Relaxed surfaces of F17Li21H2Si16Mn2Cr6 (I4/mmm)

Miller indices refer to the conventional cell with roughly a = 3.0 Å, c = 141.3 Å. A slab's termination, or an adsorbate's site, needn't be the most stable one. Unless it was free, the lattice is the bulk crystal's, which may come from another functional.

A (001) slab (12 Cr, 34 F, 4 H, 42 Li, 4 Mn and 32 Si atoms), relaxed in r2SCAN with the first 108 atoms held:
128
Lattice="4.217 0 0 0 4.217 0 0 0 85.0699" pbc="T T F"
Li 0 0 12.925
F 2.109 0 12.925
F 0 2.109 12.925
Li 2.109 2.109 12.925
F 0 0 14.854
Li 2.109 0 14.854
Li 0 2.109 14.854
F 2.109 2.109 14.854
Li 0 0 16.782
F 2.109 0 16.782
F 0 2.109 16.782
Li 2.109 2.109 16.782
F 0 0 18.712
Li 2.109 0 18.711
Li 0 2.109 18.711
F 2.109 2.109 18.712
Li 0 0 20.641
F 2.109 0 20.64
F 0 2.109 20.64
Li 2.109 2.109 20.641
F 0 0 22.573
Li 2.109 0 22.567
Li 0 2.109 22.567
F 2.109 2.109 22.573
Li 0 0 24.534
H 2.109 0 24.544
H 0 2.109 24.544
Li 2.109 2.109 24.534
Li 2.109 0 26.492
Li 0 2.109 26.492
Si 0 0 27.985
Si 2.109 2.109 27.985
Mn 2.109 0 29.39
Mn 0 2.109 29.39
Si 0 0 30.517
Si 2.109 2.109 30.517
Si 2.109 0 31.87
Si 0 2.109 31.87
Cr 0 0 33.091
Cr 2.109 2.109 33.091
Si 2.109 0 34.308
Si 0 2.109 34.308
Si 0 0 35.648
Si 2.109 2.109 35.648
Cr 2.109 0 36.87
Cr 0 2.109 36.87
Si 0 0 38.086
Si 2.109 2.109 38.086
Si 2.109 0 39.427
Si 0 2.109 39.427
Cr 0 0 40.647
Cr 2.109 2.109 40.647
Si 2.109 0 41.864
Si 0 2.109 41.864
Si 0 0 43.206
Si 2.109 2.109 43.206
Cr 2.109 0 44.423
Cr 0 2.109 44.423
Si 0 0 45.643
Si 2.109 2.109 45.643
Si 2.109 0 46.984
Si 0 2.109 46.984
Cr 0 0 48.2
Cr 2.109 2.109 48.2
Si 2.109 0 49.421
Si 0 2.109 49.421
Si 0 0 50.762
Si 2.109 2.109 50.762
Cr 2.109 0 51.979
Cr 0 2.109 51.979
Si 0 0 53.2
Si 2.109 2.109 53.2
Si 2.109 0 54.553
Si 0 2.109 54.553
Mn 0 0 55.68
Mn 2.109 2.109 55.68
Si 2.109 0 57.085
Si 0 2.109 57.085
Li 0 0 58.578
Li 2.109 2.109 58.578
H 0 0 60.526
Li 2.109 0 60.536
Li 0 2.109 60.536
H 2.109 2.109 60.526
Li 0 0 62.503
F 2.109 0 62.497
F 0 2.109 62.497
Li 2.109 2.109 62.503
F 0 0 64.43
Li 2.109 0 64.429
Li 0 2.109 64.429
F 2.109 2.109 64.43
Li 0 0 66.359
F 2.109 0 66.358
F 0 2.109 66.358
Li 2.109 2.109 66.359
F 0 0 68.288
Li 2.109 0 68.288
Li 0 2.109 68.288
F 2.109 2.109 68.288
Li 0 0 70.216
F 2.109 0 70.216
F 0 2.109 70.216
Li 2.109 2.109 70.216
F 0 0 72.145
Li 2.109 0 72.145
Li 0 2.109 72.145
F 2.109 2.109 72.145
F 2.109 2.109 6.999
Li 2.109 0 7.074
F 2.109 0 8.935
Li 2.109 2.109 8.877
F 0 2.109 9.107
Li 0 0 9.193
F 0 0 11.016
Li 2.109 0 10.996
Li 0 2.109 10.986
F 2.109 2.109 10.979
Li 0 0 74.074
F 2.109 0 74.054
F 0 2.109 74.091
Li 2.109 2.109 74.084
Li 2.109 0 75.877
F 2.109 2.109 75.963
F 0 0 76.135
Li 0 2.109 76.193
Li 0 0 77.996
F 0 2.109 78.071

A (001) slab (12 Cr, 34 F, 4 H, 42 Li, 4 Mn and 32 Si atoms), relaxed in r2SCAN with the first 110 atoms held:
128
Lattice="4.217 0 0 0 4.217 0 0 0 83.5774" pbc="T T F"
F 0 0 12.992
Li 2.109 0 12.991
Li 0 2.109 12.991
F 2.109 2.109 12.992
Li 0 0 14.921
F 2.109 0 14.921
F 0 2.109 14.921
Li 2.109 2.109 14.921
F 0 0 16.85
Li 2.109 0 16.85
Li 0 2.109 16.85
F 2.109 2.109 16.85
Li 0 0 18.778
F 2.109 0 18.778
F 0 2.109 18.778
Li 2.109 2.109 18.778
F 0 0 20.707
Li 2.109 0 20.707
Li 0 2.109 20.707
F 2.109 2.109 20.707
Li 0 0 22.635
F 2.109 0 22.635
F 0 2.109 22.635
Li 2.109 2.109 22.635
F 0 0 24.564
Li 2.109 0 24.564
Li 0 2.109 24.564
F 2.109 2.109 24.564
Li 0 0 26.492
F 2.109 0 26.492
F 0 2.109 26.492
Li 2.109 2.109 26.492
F 0 0 28.42
Li 2.109 0 28.42
Li 0 2.109 28.42
F 2.109 2.109 28.42
Li 0 0 30.349
F 2.109 0 30.349
F 0 2.109 30.349
Li 2.109 2.109 30.349
F 0 0 32.277
Li 2.109 0 32.277
Li 0 2.109 32.277
F 2.109 2.109 32.277
Li 0 0 34.206
F 2.109 0 34.206
F 0 2.109 34.206
Li 2.109 2.109 34.206
F 0 0 36.134
Li 2.109 0 36.134
Li 0 2.109 36.134
F 2.109 2.109 36.134
Li 0 0 38.063
F 2.109 0 38.064
F 0 2.109 38.064
Li 2.109 2.109 38.063
F 0 0 39.992
Li 2.109 0 39.993
Li 0 2.109 39.993
F 2.109 2.109 39.992
Li 0 0 41.919
F 2.109 0 41.925
F 0 2.109 41.925
Li 2.109 2.109 41.919
H 0 0 43.896
Li 2.109 0 43.886
Li 0 2.109 43.886
H 2.109 2.109 43.896
Li 0 0 45.844
Li 2.109 2.109 45.844
Si 2.109 0 47.337
Si 0 2.109 47.337
Mn 0 0 48.742
Mn 2.109 2.109 48.742
Si 2.109 0 49.869
Si 0 2.109 49.869
Si 0 0 51.222
Si 2.109 2.109 51.222
Cr 2.109 0 52.443
Cr 0 2.109 52.443
Si 0 0 53.66
Si 2.109 2.109 53.66
Si 2.109 0 55
Si 0 2.109 55
Cr 0 0 56.222
Cr 2.109 2.109 56.222
Si 2.109 0 57.438
Si 0 2.109 57.438
Si 0 0 58.779
Si 2.109 2.109 58.779
Cr 2.109 0 59.999
Cr 0 2.109 59.999
Si 0 0 61.216
Si 2.109 2.109 61.216
Si 2.109 0 62.558
Si 0 2.109 62.558
Cr 0 0 63.775
Cr 2.109 2.109 63.775
Si 2.109 0 64.995
Si 0 2.109 64.995
Si 0 0 66.336
Si 2.109 2.109 66.336
Cr 2.109 0 67.552
Cr 0 2.109 67.552
Si 0 0 68.774
Si 2.109 2.109 68.774
Si 2.109 0 70.114
Si 0 2.109 70.114
Cr 0 0 71.331
Cr 2.109 2.109 71.331
Li 0 0 6.971
Li 2.109 2.109 6.971
H 0 0 9.062
Li 2.109 0 9.117
Li 0 2.109 9.117
H 2.109 2.109 9.062
Li 0 0 11.066
F 2.109 0 11.063
F 0 2.109 11.063
Li 2.109 2.109 11.066
Si 2.109 0 72.556
Si 0 2.109 72.556
Si 0 0 73.918
Si 2.109 2.109 73.918
Mn 2.109 0 75.025
Mn 0 2.109 75.025
Si 0 0 76.441
Si 2.109 2.109 76.441
